Relaxed structures: RaHfO3

In RaHfO3, every Hf atom was replaced by Ti, Zr or Sn. Each began in the structure of RaHfO3, and the atoms and the lattice relaxed within its symmetry.

RaHfO3 (Pm-3m), relaxed in PBEsol (our DFT code):
{"group": "Pm-3m", "cell": {"a": 4.196}, "sites": [["Hf", "1b", 0.5, 0.5, 0.5], ["O", "3c", 0, 0.5, 0.5], ["Ra", "1a", 0, 0, 0]]}

RaHfO3 (Pm-3m), relaxed in LDA (VASP):
{"group": "Pm-3m", "cell": {"a": 4.156}, "sites": [["Hf", "1b", 0.5, 0.5, 0.5], ["O", "3c", 0, 0.5, 0.5], ["Ra", "1a", 0, 0, 0]]}

RaHfO3 (Pm-3m), relaxed in OFR2 (VASP):
{"group": "Pm-3m", "cell": {"a": 4.187}, "sites": [["Hf", "1b", 0.5, 0.5, 0.5], ["O", "3c", 0, 0.5, 0.5], ["Ra", "1a", 0, 0, 0]]}

RaHfO3 (Pm-3m), relaxed in r2SCAN+D3(BJ)-ATM (our DFT code):
{"group": "Pm-3m", "cell": {"a": 4.21}, "sites": [["Hf", "1b", 0.5, 0.5, 0.5], ["O", "3c", 0, 0.5, 0.5], ["Ra", "1a", 0, 0, 0]]}

RaTiO3 (Pm-3m), relaxed in PBEsol (our DFT code):
{"group": "Pm-3m", "cell": {"a": 4.024}, "sites": [["O", "3c", 0, 0.5, 0.5], ["Ra", "1a", 0, 0, 0], ["Ti", "1b", 0.5, 0.5, 0.5]]}

RaTiO3 (Pm-3m), relaxed in LDA (VASP):
{"group": "Pm-3m", "cell": {"a": 3.997}, "sites": [["O", "3c", 0, 0.5, 0.5], ["Ra", "1a", 0, 0, 0], ["Ti", "1b", 0.5, 0.5, 0.5]]}

RaTiO3 (Pm-3m), relaxed in OFR2 (VASP):
{"group": "Pm-3m", "cell": {"a": 4.032}, "sites": [["O", "3c", 0, 0.5, 0.5], ["Ra", "1a", 0, 0, 0], ["Ti", "1b", 0.5, 0.5, 0.5]]}

RaTiO3 (Pm-3m), relaxed in r2SCAN+D3(BJ)-ATM (our DFT code):
{"group": "Pm-3m", "cell": {"a": 4.042}, "sites": [["O", "3c", 0, 0.5, 0.5], ["Ra", "1a", 0, 0, 0], ["Ti", "1b", 0.5, 0.5, 0.5]]}

RaZrO3 (Pm-3m), relaxed in r2SCAN (our DFT code):
{"group": "Pm-3m", "cell": {"a": 4.245}, "sites": [["O", "3c", 0, 0.5, 0.5], ["Ra", "1a", 0, 0, 0], ["Zr", "1b", 0.5, 0.5, 0.5]]}

RaZrO3 (Pm-3m), relaxed in PBEsol (our DFT code):
{"group": "Pm-3m", "cell": {"a": 4.218}, "sites": [["O", "3c", 0, 0.5, 0.5], ["Ra", "1a", 0, 0, 0], ["Zr", "1b", 0.5, 0.5, 0.5]]}

RaZrO3 (Pm-3m), relaxed in LDA (VASP):
{"group": "Pm-3m", "cell": {"a": 4.192}, "sites": [["O", "3c", 0, 0.5, 0.5], ["Ra", "1a", 0, 0, 0], ["Zr", "1b", 0.5, 0.5, 0.5]]}

RaZrO3 (Pm-3m), relaxed in OFR2 (VASP):
{"group": "Pm-3m", "cell": {"a": 4.225}, "sites": [["O", "3c", 0, 0.5, 0.5], ["Ra", "1a", 0, 0, 0], ["Zr", "1b", 0.5, 0.5, 0.5]]}

RaZrO3 (Pm-3m), relaxed in r2SCAN+D3(BJ)-ATM (our DFT code):
{"group": "Pm-3m", "cell": {"a": 4.237}, "sites": [["O", "3c", 0, 0.5, 0.5], ["Ra", "1a", 0, 0, 0], ["Zr", "1b", 0.5, 0.5, 0.5]]}

RaSnO3 (Pm-3m), relaxed in PBEsol (our DFT code):
{"group": "Pm-3m", "cell": {"a": 4.169}, "sites": [["O", "3c", 0, 0.5, 0.5], ["Ra", "1a", 0, 0, 0], ["Sn", "1b", 0.5, 0.5, 0.5]]}

RaSnO3 (Pm-3m), relaxed in LDA (VASP):
{"group": "Pm-3m", "cell": {"a": 4.142}, "sites": [["O", "3c", 0, 0.5, 0.5], ["Ra", "1a", 0, 0, 0], ["Sn", "1b", 0.5, 0.5, 0.5]]}

RaSnO3 (Pm-3m), relaxed in OFR2 (VASP):
{"group": "Pm-3m", "cell": {"a": 4.174}, "sites": [["O", "3c", 0, 0.5, 0.5], ["Ra", "1a", 0, 0, 0], ["Sn", "1b", 0.5, 0.5, 0.5]]}

RaSnO3 (Pm-3m), relaxed in r2SCAN+D3(BJ)-ATM (our DFT code):
{"group": "Pm-3m", "cell": {"a": 4.172}, "sites": [["O", "3c", 0, 0.5, 0.5], ["Ra", "1a", 0, 0, 0], ["Sn", "1b", 0.5, 0.5, 0.5]]}

RaTiO3 (Pm-3m), held on the lattice of RaHfO3, relaxed in r2SCAN (our DFT code):
{"group": "Pm-3m", "cell": {"a": 4.218}, "sites": [["O", "3c", 0, 0.5, 0.5], ["Ra", "1a", 0, 0, 0], ["Ti", "1b", 0.5, 0.5, 0.5]]}

RaTiO3 (Pm-3m), held on the lattice of RaHfO3, relaxed in PBEsol (our DFT code):
{"group": "Pm-3m", "cell": {"a": 4.196}, "sites": [["O", "3c", 0, 0.5, 0.5], ["Ra", "1a", 0, 0, 0], ["Ti", "1b", 0.5, 0.5, 0.5]]}

RaTiO3 (Pm-3m), held on the lattice of RaHfO3, relaxed in LDA (VASP):
{"group": "Pm-3m", "cell": {"a": 4.156}, "sites": [["O", "3c", 0, 0.5, 0.5], ["Ra", "1a", 0, 0, 0], ["Ti", "1b", 0.5, 0.5, 0.5]]}

RaTiO3 (Pm-3m), held on the lattice of RaHfO3, relaxed in OFR2 (VASP):
{"group": "Pm-3m", "cell": {"a": 4.187}, "sites": [["O", "3c", 0, 0.5, 0.5], ["Ra", "1a", 0, 0, 0], ["Ti", "1b", 0.5, 0.5, 0.5]]}

RaTiO3 (Pm-3m), held on the lattice of RaHfO3, relaxed in r2SCAN+D3(BJ)-ATM (our DFT code):
{"group": "Pm-3m", "cell": {"a": 4.21}, "sites": [["O", "3c", 0, 0.5, 0.5], ["Ra", "1a", 0, 0, 0], ["Ti", "1b", 0.5, 0.5, 0.5]]}
